Relaxed surfaces of Cs2Mg2RhSb3O12 (P-1)

Miller indices refer to the conventional cell with roughly a = 10.2 Å, b = 10.7 Å, c = 6.1 Å, alpha = 106.7°, beta = 90.0°, gamma = 90.0°. A slab's termination, or an adsorbate's site, needn't be the most stable one. Unless it was free, the lattice is the bulk crystal's, which may come from another functional.

A (2-21) slab (16 Cs, 16 Mg, 96 O, 8 Rh and 24 Sb atoms), relaxed in r2SCAN with the first 77 atoms held:
160
Lattice="13.711 0 0 -5.5815 13.8453 0 0 0 31.2405" pbc="T T F"
O -1.236 8.478 12.436
O 3.073 5.816 12.536
O 9.572 9.306 12.549
O 5.485 2.636 12.556
Mg 6.537 7.302 12.558
O 7.998 1.863 12.831
Cs 2.557 2.828 12.83
O 0.083 6.155 12.973
Sb 6.231 0.846 13.124
Rh 3.44 7.768 13.124
O 6.797 9.382 13.275
Cs 4.323 12.709 13.417
O -1.118 13.673 13.416
O 11.019 6.231 13.699
Mg 0.343 8.235 13.69
O 3.807 9.721 13.712
O 1.395 12.9 13.691
Mg 9.181 5.305 13.832
O 8.116 7.058 13.811
Sb -0.277 11.779 14.021
Cs -4.15 13.192 14.003
O 7.417 4.13 14.151
O 5.146 7.468 14.236
Sb 8.55 8.887 14.196
O 0.821 10.16 14.294
O -2.002 10.967 14.282
O 10.042 3.452 14.617
O 2.157 7.954 14.698
Rh 8.29 2.399 14.803
Sb 5.499 9.322 14.803
O 8.841 10.691 14.909
O 6.538 1.347 14.99
O -0.711 7.677 15.325
O 10.177 8.485 15.313
Sb 2.448 9.757 15.411
O 5.852 11.176 15.37
O 9.163 0.668 15.456
Cs 1.437 5.452 15.604
Sb -2.436 6.865 15.585
O 2.882 11.586 15.796
Mg 1.818 13.339 15.775
O 9.603 5.744 15.915
O 7.191 8.923 15.895
Mg -3.055 10.409 15.917
O -0.021 12.413 15.908
O -1.595 4.971 16.19
Cs 6.675 5.936 16.189
O 4.201 9.262 16.332
Sb 10.349 3.953 16.483
Rh 7.558 10.876 16.483
O -2.796 12.49 16.634
Cs 0.312 1.971 16.777
O 8.582 2.935 16.776
Mg 4.461 11.342 17.049
O 11.095 2.162 17.051
O 1.426 9.338 17.058
O 7.925 12.828 17.071
Mg -0.412 8.413 17.191
O -1.476 10.166 17.17
Sb 9.423 1.041 17.381
Cs 5.55 2.454 17.362
O -2.176 7.238 17.51
O 7.698 0.229 17.641
O 9.264 10.575 17.596
Sb -1.043 11.994 17.555
O 4.939 13.267 17.653
O 0.449 6.559 17.976
O 6.275 11.061 18.058
Rh -1.303 5.507 18.163
Sb -4.094 12.429 18.163
O 10.656 4.454 18.349
O -0.751 13.798 18.268
O 1.841 0.438 18.73
O 3.407 10.785 18.684
O 0.585 11.592 18.672
O -0.43 3.776 18.815
Sb 6.567 12.865 18.77
O 0.419 4.839 8.352
Cs 7.46 1.028 8.568
O 4.672 1.305 8.6
O 1.834 2.173 8.63
O -4.119 13.135 8.856
Sb 2.927 0.723 9.045
O 11.2 4.552 8.979
Mg 2.033 4.03 9.291
O -1.704 12.502 9.53
Rh -0.835 4.832 9.673
O 2.595 6.171 9.872
Cs 0.344 9.654 9.882
O 8.592 10.505 9.928
Sb -3.465 11.589 9.867
O -2.729 9.722 10.129
O 6.922 3.097 10.372
O 3.839 3.867 10.396
O -0.388 6.652 10.385
Cs 5.612 10.021 10.426
Mg 5.079 2.235 10.491
Mg 10 5.176 10.452
O 7.634 7.906 10.714
Sb 9.303 8.735 10.729
Sb 4.408 5.728 10.822
O 10.407 7.108 10.844
O 3.207 0.924 10.944
O 0.822 4.384 10.906
O 5.898 0.311 11.245
O 11.714 4.884 11.444
Sb 1.372 6.224 11.429
Rh -1.391 13.079 11.482
O 4.723 7.631 11.56
O -3.164 11.995 11.708
O 8.903 4.566 11.91
O 6.053 5.377 12.013
O 1.725 8.068 11.999
Sb -1.655 6.659 12.097
O -0.516 11.358 12.104
Sb 7.153 3.733 12.171
Cs 11.098 2.336 12.335
Mg -2.238 10.204 12.475
Sb 1.695 9.979 18.931
O 12.621 0.857 19.188
Mg 11.484 2.623 19.195
O 0.022 8.858 19.233
O -2.394 12.035 19.233
O 9.632 1.666 19.253
Mg 1.151 13.418 19.263
O 2.544 8.071 19.588
Cs -2.898 8.936 19.694
O 8.359 12.402 19.714
Rh 3.578 0.097 19.82
Sb 0.727 7.078 19.84
Cs 4.521 5.39 20.074
O -1.019 6.068 20.112
Mg 0.585 0.645 20.269
O 7.002 1.901 20.343
O 1.559 5.323 20.278
O 5.593 12.373 20.347
O 4.147 2.057 20.363
Mg 3.802 11.565 20.464
Cs 6.863 9.79 20.614
O 2.669 13.222 20.583
Sb -0.168 4.192 20.76
O 1.895 10.325 20.83
O 1.002 2.543 20.928
O -0.314 13.484 20.865
Sb 8.81 1.16 21.066
O 11.903 3.248 21.061
O 2.282 0.409 21.465
Rh 2.904 8.613 21.475
Sb 5.717 1.299 21.713
O 1.089 7.646 21.693
Sb 2.777 2.287 21.805
O 4.187 9.871 21.759
O 3.542 6.958 22.097
Mg 1.918 5.726 22.292
O 3.015 4.04 22.391
O 0.135 4.83 22.545
O 7.175 0.932 22.836
O 4.321 1.702 22.985
Cs 0.909 11.733 22.992
Cs 11.453 3.776 23.688

A (11-1) slab (8 Cs, 8 Mg, 48 O, 4 Rh and 12 Sb atoms), relaxed in r2SCAN with the first 32 atoms held:
80
Lattice="10.6284 0 0 -1.9507 11.6648 0 0 0 28.5615" pbc="T T F"
O 4.889 0.045 12.434
Sb 1.164 10.452 12.372
Cs 7.228 2.635 12.624
Sb 0.503 1.321 12.818
O 2.6 9.069 12.811
Rh -0.102 4.384 12.979
Sb 4.237 10.216 12.979
Sb -0.707 7.446 13.14
O 5.874 11.364 13.146
Cs 3.196 6.133 13.334
O 5.535 8.723 13.524
Sb 7.31 9.981 13.586
O 8.63 11.418 13.942
O 10.01 2.696 14.049
O 9.439 5.753 14.04
O 8.543 8.477 14.109
O 0.899 10.627 14.264
O 1.789 1.651 14.368
O 0.695 7.596 14.449
O 1.23 4.541 14.532
Mg 1.999 9.061 14.944
O 3.834 10.25 14.908
Cs 4.574 1.218 15.228
Mg -0.567 11.465 15.427
O 6.82 9.878 15.482
Sb 0.771 2.936 15.551
O 3.4 7.658 15.619
Rh 5.11 8.768 15.551
Mg 0.16 6.071 15.674
Cs 7.597 4.653 15.874
O 6.386 7.286 16.193
Mg 8.221 8.475 16.157
O -0.078 4.597 9.262
O -0.928 7.509 9.352
Cs 2.006 8.085 9.38
O 7.056 0.844 10.019
Sb -0.877 5.888 10.401
Mg -0.345 3.006 10.495
O 1.772 10.531 10.515
Rh 3.528 11.631 10.515
Mg 9.029 8.862 10.722
Cs 5.853 7.392 10.933
O 4.69 10.109 11.039
Mg 6.435 11.493 11.1
O 9.735 1.267 11.394
O 9.063 4.328 11.417
O 8.593 7.092 11.631
O 7.573 9.857 11.597
O 1.785 0.191 11.868
O 1.014 3.024 11.927
O 0.432 6.128 11.891
O -0.101 8.949 11.951
O 0.34 1.245 16.543
O -1.154 9.922 16.53
O 9.37 6.961 16.648
O -0.256 4.191 16.69
O 2.78 0.011 17.008
O 2.151 3.081 16.996
O 1.659 9.042 17.021
O 1.578 6.056 17.156
Sb 2.916 7.493 17.501
O 4.721 8.775 17.548
O 4.391 6.092 17.807
Sb 0.148 9.985 17.906
Rh 1.634 1.363 18.015
Sb 6.025 7.22 18.184
Cs 7.15 11.425 18.228
Sb 1.057 4.449 18.387
O 7.678 8.398 18.352
O 7.488 5.849 18.512
Sb 9.13 6.958 18.523
O 0.518 2.673 19.015
O -0.316 8.44 19.048
O -0.612 11.371 19.096
O -0.4 5.548 19.232
O 2.685 7.688 19.358
O 2.46 4.678 19.618
Mg 3.766 6.06 19.756
O 5.431 7.184 20.011
Cs 4.103 9.604 20.696

A (001) slab (8 Cs, 8 Mg, 48 O, 4 Rh and 12 Sb atoms), relaxed in r2SCAN with the first 30 atoms held:
80
Lattice="10.1674 0 0 0.2822 10.6608 0 0 0 27.7197" pbc="T T F"
Rh 10.205 2.613 11.791
Sb 5.262 7.943 11.791
O 6.989 8.966 12.027
O 1.72 8.808 12.099
O 9.317 4.395 12.231
Sb 0.328 10.163 12.496
O 1.087 6.061 12.768
O 6.123 6.61 12.936
O 9.132 1.321 13.005
Sb 2.494 7.36 13.253
Mg 8.041 7.587 13.332
Cs 6.849 3.943 13.371
O 4.324 8.466 13.549
O 1.016 2.937 13.573
O 9.382 9.107 13.646
Mg 10.214 4.832 14.073
O 1.045 0.084 14.178
O 3.489 6.037 14.335
Cs 6.701 0.094 14.37
O 8.726 6.117 14.551
Sb 10.171 1.707 14.733
Rh 5.228 7.037 14.733
O 1.73 7.957 14.915
Cs 3.473 3.32 15.096
O 6.967 8.037 15.131
O 9.129 3.329 15.288
Mg 10.41 9.243 15.393
O 1.074 4.967 15.82
O 9.157 0.477 15.893
O 6.132 5.608 15.917
Cs 7.683 0.009 6.986
O 5.263 9.483 7.123
O 1.416 1.929 8.562
O 8.718 8.284 8.583
Mg 0.395 8.013 8.735
Sb 10.233 3.359 8.796
Rh 5.342 9.018 8.796
O 1.602 9.441 8.976
Cs 3.645 5.118 9.282
O 9.284 5.128 9.405
O 6.818 10.052 9.514
Mg 0.481 0.454 9.566
O 1.281 6.783 9.921
O 9.29 2.133 10.007
O 6.159 7.541 9.987
Cs 3.685 1.371 10.311
Sb 7.998 8.632 10.316
Mg 2.496 8.416 10.357
O 1.12 3.921 10.573
O 4.361 9.239 10.564
O 9.469 9.883 10.787
Sb 10.219 5.693 11.016
O 1.033 0.85 11.444
O 8.851 7.147 11.397
O 3.552 6.928 11.528
Mg 2.386 6.53 16.183
Sb 7.901 6.664 16.181
O 1.055 2.12 16.436
O 4.367 7.41 16.462
O 9.31 8.002 16.61
Sb 10.158 3.912 17.014
O 1.086 9.688 17.203
O 8.72 5.268 17.363
O 3.463 5.137 17.594
Rh 0.041 0.802 17.716
O 6.929 7.28 17.835
Sb 5.202 6.181 17.852
O 9.201 2.414 17.994
O 1.572 7.228 18.071
Cs 3.813 9.726 18.152
Sb 10.135 8.431 18.32
O 0.922 4.383 18.628
O 9.402 10.209 18.817
O 1.312 0.921 18.919
O 6.252 4.972 18.949
Mg 7.946 6.053 19.051
Sb 2.376 5.748 19.215
O 4.169 7.028 19.244
Cs 6.908 2.192 19.558
O 9.317 7.333 19.606

A (3-11) slab (16 Cs, 16 Mg, 96 O, 8 Rh and 24 Sb atoms), relaxed in r2SCAN with the first 87 atoms held:
160
Lattice="10.6284 0 0 5.0363 20.5747 0 0 0 30.8545" pbc="T T F"
Mg 3.334 4.975 12.525
O 3.079 8.741 12.54
Mg 10.376 0.562 12.602
O 9.775 2.694 12.618
O 1.903 3.49 12.567
Cs 10.926 7.316 12.596
O 5.106 19.088 12.592
O 5.555 0.021 13.416
O 4.801 3.809 13.359
Sb 5.066 1.916 13.527
Cs 13.041 15.706 13.506
O 7.886 19.425 13.474
O 5.486 9.056 13.587
O 6.675 14.364 13.613
Sb 6.484 18.115 13.619
O 7.736 4.452 13.738
O 8.541 0.593 13.791
Sb 8.138 2.523 13.764
Rh 5.342 12.81 13.764
Sb 4.201 7.505 13.91
O 4.01 11.256 13.916
O 5.198 16.564 13.942
Sb 11.211 3.129 14.002
Cs 8.271 9.914 14.022
O 10.722 5.025 14.113
O 2.799 6.195 14.055
O 0.848 1.236 14.17
O 6.501 2.351 14.911
Mg 5.901 4.483 14.927
O 5.579 6.531 14.937
Cs 10.387 18.304 14.933
Mg 2.314 0.07 15.003
O 3.745 1.555 14.962
O 7.606 16.879 14.988
O 6.43 11.744 15.13
Rh 9.012 5.089 15.223
O 8.586 7.116 15.185
Sb 6.216 15.376 15.223
O 9.437 3.062 15.26
O 6.001 19.009 15.315
Mg 5.081 10.108 15.442
O 1.816 3.646 15.508
Mg 1.494 5.694 15.518
O 11.522 7.827 15.534
O 3.65 8.623 15.483
Cs 12.673 12.449 15.512
O 4.826 13.874 15.457
O 7.302 5.153 16.332
O 6.547 8.941 16.275
Cs 9.752 0.264 16.423
O 4.596 3.983 16.39
Sb 6.812 7.049 16.443
Sb 3.194 2.673 16.535
O 7.233 14.188 16.503
O 8.421 19.496 16.529
O 10.288 5.726 16.707
Sb 9.885 7.655 16.681
O 9.483 9.585 16.654
Rh 7.089 17.943 16.681
Sb 5.948 12.638 16.826
O 5.757 16.389 16.832
O 1.909 1.122 16.858
Sb 2.329 8.262 16.918
Cs 10.018 15.047 16.939
O 12.468 10.157 17.029
O 4.546 11.328 16.971
O 2.594 6.369 17.086
Cs 7.097 2.862 17.849
O 8.248 7.483 17.828
Mg 7.648 9.616 17.843
O 4.316 1.437 17.905
Mg 4.061 5.202 17.92
O 5.492 6.688 17.878
O 7.326 11.664 17.853
O 8.177 16.876 18.046
Rh 10.758 10.222 18.139
O 10.333 12.249 18.101
Sb 7.962 20.509 18.139
O 2.712 3.567 18.232
O 11.184 8.194 18.176
O 3.563 8.779 18.424
Mg 3.241 10.827 18.434
O 13.269 12.96 18.45
O 5.397 13.756 18.399
Mg 6.828 15.241 18.358
Cs 14.419 17.581 18.428
O 6.572 19.006 18.373
Cs 9.981 20.528 8.279
O 2.676 1.463 9.274
O 10.182 17.742 9.275
Cs 9.312 2.134 9.642
O 13.981 13.91 9.701
O 13.154 17.941 9.657
O 5.181 19.17 9.654
Mg 6.618 20.407 9.944
Mg 13.523 15.792 10.041
Sb 8.398 17.442 10.394
O 8.136 19.349 10.414
O 3.4 4.066 10.628
O 6.163 14.059 10.579
Sb 11.45 17.863 10.735
O 3.704 11.173 10.756
Sb 4.596 13.014 10.791
O 11.129 19.882 10.867
Sb 2.565 2.393 10.958
Cs 6.313 4.876 10.972
O 11.824 15.98 10.99
Sb 14.583 18.569 10.962
O 1.001 1.241 11.202
O 4.256 16.648 11.191
O 13.951 20.481 11.207
Cs 8.891 14.049 11.508
O 9.778 17.741 11.887
O 3.889 1.373 11.99
Mg 9.228 19.862 12.022
O 5.814 11.676 12.115
Mg 5.683 15.539 12.06
O 7.089 17.003 12.108
O 6.846 1.981 12.275
O 4.683 6.533 12.32
O 12.758 18.499 12.273
Rh 12.318 20.493 12.301
Sb 4.345 10.211 12.373
O 4.166 13.834 12.491
O 9.077 10.302 19.248
O 6.336 9.118 19.338
O 8.316 14.128 19.268
Cs 11.323 5.166 19.443
Sb 4.932 7.811 19.4
Sb 8.457 12.194 19.485
O 8.897 19.337 19.478
O 2.37 1.099 19.644
Rh 3.657 2.548 19.568
O 5.114 4.008 19.552
O 12.044 10.812 19.622
Sb 11.572 12.707 19.611
O 11.377 14.708 19.643
O 3.586 6.282 19.712
Sb 7.796 17.721 19.725
Sb 4.038 13.367 19.767
O 6.214 16.666 19.853
O 4.357 11.505 20.082
O 14.264 15.15 20.346
Mg 9.545 14.977 20.719
O 5.949 6.61 20.82
Mg 5.888 10.42 20.842
O 7.197 11.821 20.809
O 9.988 12.681 20.773
O 8.956 16.806 20.864
Sb 4.401 5.091 21.046
Cs 8.743 8.168 21.006
O 3.074 3.666 21.138
O 4.324 8.701 21.076
O 12.964 13.114 21.103
Rh 12.443 14.997 21.301
O 10.97 15.46 22.162
Rh 5.445 7.748 22.344
Cs 13.024 10.37 22.402
O 6.263 9.367 22.592
O 4.341 6.078 22.706

A (-111) slab (12 Cs, 12 Mg, 72 O, 6 Rh and 18 Sb atoms), relaxed in r2SCAN with the first 44 atoms held:
120
Lattice="11.8268 0 0 -4.5376 13.0274 0 0 0 29.6888" pbc="T T F"
Sb 3.188 2.923 12.452
Cs 4.913 9.973 12.731
O -0.63 11.092 12.705
O 5.694 0.032 12.982
O 3.209 1.119 13.221
Mg 1.827 8.274 13.169
Cs 8.491 0.751 13.386
O 4.875 3.104 13.538
O 7.709 3.425 13.838
Sb 0.533 4.966 13.83
O 4.662 5.979 13.826
O 7.659 6.111 13.822
O -1.008 3.454 13.89
O 1.989 3.586 13.886
Sb 6.119 4.599 13.882
Rh 9.239 4.783 13.856
O -1.058 6.14 13.874
Sb 1.057 11.296 13.856
O 1.776 6.461 14.174
Cs -1.839 8.814 14.326
Mg 4.824 1.292 14.544
O 3.442 8.446 14.491
O 0.957 9.533 14.731
O 2.744 11.501 15.007
Cs -2.799 12.619 14.981
Sb 3.463 6.642 15.26
O 0.195 12.271 15.383
O 6.55 1.261 15.614
O 6.202 4.429 15.797
O 0.42 4.553 15.825
Mg 7.618 2.983 15.933
Sb -1.015 3.134 15.926
Mg 2.179 3.284 15.918
O 9.304 4.378 15.867
Rh 2.63 9.647 15.926
O 9.377 1.714 16.027
O 0.493 1.889 15.984
O 3.595 1.839 16.054
O 3.247 5.006 16.237
O 5.064 7.024 16.468
Sb 1.796 12.652 16.591
O 2.515 7.794 16.844
Cs 8.058 6.675 16.87
O 4.302 9.762 17.121
Cs 3.944 4.746 7.685
O 2.645 0.334 8.339
Cs 6.009 11.207 8.428
O 1.918 3.174 8.904
O 1.979 6.329 9.2
O 7.693 9.251 9.226
O 4.411 9.088 9.288
Mg -1.563 11.737 9.447
Rh 6.043 7.923 9.633
O 1.573 9.267 9.643
O 4.597 6.612 9.722
O -1.295 6.957 9.692
Sb 2.301 1.534 9.807
O 7.663 6.703 9.789
Sb 2.939 7.839 9.838
Sb -2.644 8.22 9.881
O -1.442 9.82 9.955
Cs 6.593 0.93 10.174
O 0.244 11.771 10.3
Mg 1.728 4.727 10.382
O 4.033 1.741 10.825
Cs 10.517 2.989 10.943
O -2.402 12.835 10.851
Sb 0.369 9.931 11.039
O 1.517 2.483 11.373
O 3.392 4.509 11.418
O 6.108 7.664 11.608
Mg -0.952 6.584 11.718
O 3.084 7.672 11.722
O 9.196 5.23 11.828
Mg 4.477 6.166 11.774
Sb 7.63 6.381 11.801
O 8.931 7.966 11.804
Rh -0.577 12.934 11.833
O 6.228 4.978 11.89
O 0.439 5.134 11.857
O 0.095 8.317 12.029
O 1.918 10.361 12.266
Mg 4.956 4.95 17.262
O 1.787 10.817 17.324
Cs 7.182 10.394 17.617
O 3.514 12.82 17.59
O 2.166 0.132 17.949
O 10.938 0.128 17.857
Sb 3.665 1.641 17.949
O 10.819 2.787 17.937
O 5.139 0.302 18.004
Rh 0.572 1.484 17.978
O 7.821 2.695 18.039
O 2.075 2.826 17.976
Sb 4.187 8.01 17.985
Sb 9.282 1.292 18.066
O 4.875 3.181 18.247
O 6.671 5.086 18.594
Mg 3.414 11.099 18.766
O 4.165 6.157 18.878
O 5.874 8.137 19.055
Sb 6.453 3.237 19.443
O 3.356 8.835 19.594
O 5.253 10.902 19.74
O 9.43 0.956 19.898
O 3.537 1.319 19.892
Rh 5.758 6.229 19.932
Cs 0.42 9.386 19.85
Mg 6.338 12.637 19.946
O 0.692 1.142 19.965
Sb -2.38 12.807 19.964
O -3.785 11.539 20.126
O 2.088 11.528 20.099
Mg 0.856 13.004 20.102
O 6.375 1.677 20.419
O -0.866 11.843 20.516
Cs 2.585 4.078 20.675
O 5.729 4.482 20.817
Sb 4.892 9.281 20.822
O 5.526 7.35 21.405

A (-111) slab (12 Cs, 12 Mg, 72 O, 6 Rh and 18 Sb atoms), relaxed in r2SCAN with the first 44 atoms held:
120
Lattice="11.8268 0 0 -4.5376 13.0274 0 0 0 29.6888" pbc="T T F"
Sb 3.188 2.923 12.452
Cs 4.913 9.973 12.731
O -0.63 11.092 12.705
O 5.694 0.032 12.982
O 3.209 1.119 13.221
Mg 1.827 8.274 13.169
Cs 8.491 0.751 13.386
O 4.875 3.104 13.538
O 7.709 3.425 13.838
Sb 0.533 4.966 13.83
O 4.662 5.979 13.826
O 7.659 6.111 13.822
O -1.008 3.454 13.89
O 1.989 3.586 13.886
Sb 6.119 4.599 13.882
Rh 9.239 4.783 13.856
O -1.058 6.14 13.874
Sb 1.057 11.296 13.856
O 1.776 6.461 14.174
Cs -1.839 8.814 14.326
Mg 4.824 1.292 14.544
O 3.442 8.446 14.491
O 0.957 9.533 14.731
O 2.744 11.501 15.007
Cs -2.799 12.619 14.981
Sb 3.463 6.642 15.26
O 0.195 12.271 15.383
O 6.55 1.261 15.614
O 6.202 4.429 15.797
O 0.42 4.553 15.825
Mg 7.618 2.983 15.933
Sb -1.015 3.134 15.926
Mg 2.179 3.284 15.918
O 9.304 4.378 15.867
Rh 2.63 9.647 15.926
O 9.377 1.714 16.027
O 0.493 1.889 15.984
O 3.595 1.839 16.054
O 3.247 5.006 16.237
O 5.064 7.024 16.468
Sb 1.796 12.652 16.591
O 2.515 7.794 16.844
Cs 8.058 6.675 16.87
O 4.302 9.762 17.121
Cs 3.951 4.75 7.689
O 2.647 0.333 8.341
Cs 5.999 11.166 8.341
O 1.921 3.174 8.904
O 1.976 6.329 9.201
O 7.697 9.252 9.217
O 4.406 9.087 9.28
Mg -1.566 11.735 9.449
Rh 6.042 7.924 9.626
O 1.572 9.266 9.645
O 4.596 6.612 9.723
O -1.293 6.958 9.693
Sb 2.302 1.535 9.808
O 7.665 6.702 9.79
Sb 2.94 7.839 9.838
Sb -2.645 8.219 9.88
O -1.441 9.819 9.957
Cs 6.592 0.926 10.167
O 0.243 11.77 10.301
Mg 1.729 4.729 10.382
O 4.034 1.741 10.827
Cs 10.517 2.995 10.935
O -2.401 12.836 10.853
Sb 0.367 9.93 11.039
O 1.518 2.483 11.373
O 3.392 4.51 11.42
O 6.108 7.663 11.617
Mg -0.953 6.585 11.718
O 3.083 7.673 11.723
O 9.195 5.231 11.83
Mg 4.48 6.169 11.772
Sb 7.627 6.385 11.801
O 8.933 7.966 11.804
Rh -0.576 12.934 11.833
O 6.228 4.976 11.891
O 0.44 5.135 11.859
O 0.094 8.317 12.033
O 1.917 10.36 12.269
Mg 4.957 4.95 17.26
O 1.786 10.814 17.321
Cs 7.182 10.389 17.618
O 3.514 12.817 17.59
O 2.166 0.131 17.949
O 10.941 0.13 17.858
Sb 3.665 1.64 17.948
O 10.82 2.785 17.937
O 5.138 0.299 18.004
Rh 0.572 1.484 17.976
O 7.821 2.693 18.038
O 2.073 2.824 17.977
Sb 4.187 8.008 17.988
Sb 9.281 1.291 18.063
O 4.874 3.179 18.246
O 6.668 5.083 18.593
Mg 3.421 11.093 18.763
O 4.162 6.154 18.875
O 5.87 8.135 19.067
Sb 6.453 3.236 19.44
O 3.355 8.841 19.593
O 5.252 10.902 19.731
Cs 0.419 9.387 19.837
O 9.431 0.953 19.895
O 3.536 1.318 19.892
Rh 5.751 6.223 19.939
Mg 6.334 12.631 19.944
O 0.691 1.142 19.961
Sb -2.381 12.806 19.964
O -3.786 11.54 20.127
O 2.088 11.537 20.088
Mg 0.85 13.008 20.101
O 6.378 1.675 20.414
O -0.867 11.843 20.516
Cs 2.587 4.083 20.674
O 5.723 4.474 20.817
Sb 4.892 9.285 20.826
O 5.497 7.33 21.412

A (111) slab (12 Cs, 12 Mg, 72 O, 6 Rh and 18 Sb atoms), relaxed in r2SCAN with the first 47 atoms held:
120
Lattice="11.9448 0 0 5.0905 12.8214 0 0 0 29.7223" pbc="T T F"
O 7.288 0.813 12.409
Sb 10.697 12.715 12.507
O 10.251 1.424 12.573
O 9.178 11.478 12.591
O 1.339 1.492 12.709
O 4.424 1.462 12.781
O 8.749 3.574 13.063
O 2.887 3.61 13.204
O 11.722 3.587 13.186
Mg 7.434 5.087 13.338
O 9.19 6.438 13.345
O 5.713 3.947 13.528
Mg 8.512 1.698 13.796
O 9.896 9.21 13.915
Rh 11.697 1.688 13.995
Sb 8.27 8.099 13.995
O 6.644 6.988 14.075
Mg 2.937 1.678 14.194
O 10.827 12.251 14.462
O 7.35 9.759 14.645
Mg 9.106 11.111 14.652
O 13.653 12.587 14.786
O 16.762 12.611 14.805
O 7.791 12.624 14.927
O 7.025 1.914 15.21
O 10.11 1.885 15.282
O 1.199 1.952 15.417
O 7.361 4.72 15.399
Sb 5.842 3.482 15.483
O 4.161 2.563 15.581
Cs 10.106 4.661 15.636
Cs 1.999 4.627 15.824
Sb 6.9 0.047 15.934
O 8.367 7.671 16
Sb 10.081 0.098 16.077
Rh 6.654 6.508 16.077
Sb 1.318 0.148 16.22
O 4.941 5.346 16.154
Cs 11.309 8.389 16.33
Cs 15.147 8.356 16.518
O 9.147 10.453 16.573
Sb 7.466 9.534 16.671
O 12.109 11.065 16.737
O 5.947 8.297 16.755
O 6.283 11.103 16.945
O 15.143 11.132 16.873
O 5.517 0.393 17.227
Cs 4.196 1.825 8.274
O 1.742 4.277 8.629
O 4.661 4.991 8.795
O 12.134 9.778 8.956
O 11.865 6.832 9.131
Cs 10.491 0.467 9.215
Mg 10.648 8.316 9.261
O 12.798 12.631 9.401
O 8.915 7.287 9.467
Mg 12.024 5.045 9.701
Rh 3.115 4.722 9.754
Sb 11.496 11.303 9.862
O 9.783 10.227 10.007
Mg 6.147 4.819 10.185
O 8.934 2.545 10.279
O 5.386 0.119 10.512
Mg 7.305 1.481 10.565
O 11.808 3.004 10.577
O 5.905 2.947 10.729
O 2.999 2.955 10.677
O 10.288 5.082 11.012
Cs 13.48 8.072 10.984
O 13.512 5.073 11.132
Sb 9.126 6.685 11.239
O 4.462 5.122 11.35
O 7.392 5.749 11.375
O 10.668 7.983 11.433
Cs 5.335 7.835 11.581
Sb 10.046 3.206 11.68
O 11.595 10.872 11.843
Sb 1.327 3.292 11.925
Rh 9.881 9.712 11.927
O 8.157 8.567 12.035
Sb 4.546 3.309 12.088
Cs 6.323 11.538 12.34
O 8.494 0.404 17.373
O 11.615 0.416 17.413
Mg 4.253 1.877 17.476
O 5.981 3.246 17.505
O 2.517 0.794 17.659
Mg 10.322 11.377 17.936
Sb 5.088 4.892 18.134
O 6.658 6.058 18.129
Rh 13.534 11.356 18.143
O 3.447 3.715 18.303
Mg 4.808 11.337 18.41
O 7.62 9.073 18.637
O 3.99 6.505 18.662
Mg 5.873 7.955 18.815
O 13.355 9.447 19.004
O 4.501 9.408 19.105
O 10.401 9.335 19.189
O 11.91 11.689 19.362
O 8.883 11.621 19.471
Sb 2.557 0.386 19.564
O 4.218 1.496 19.569
O 14.995 11.578 19.621
Cs 7.033 1.635 19.778
O 6.099 12.173 19.838
O 5.142 4.478 20.112
Rh 3.477 3.252 20.207
Cs 11.029 1.449 20.27
Sb 14.916 9.678 20.268
Sb 8.705 9.803 20.259
Sb 11.834 10.092 20.401
O 1.919 2.038 20.452
Sb 4.007 6.334 20.622
Cs 8.093 5.877 20.67
O 5.685 7.195 20.79
O 14.819 7.858 21.035
O 2.754 4.955 21.057
O 13.391 10.093 21.559
O 10.397 10.223 21.624
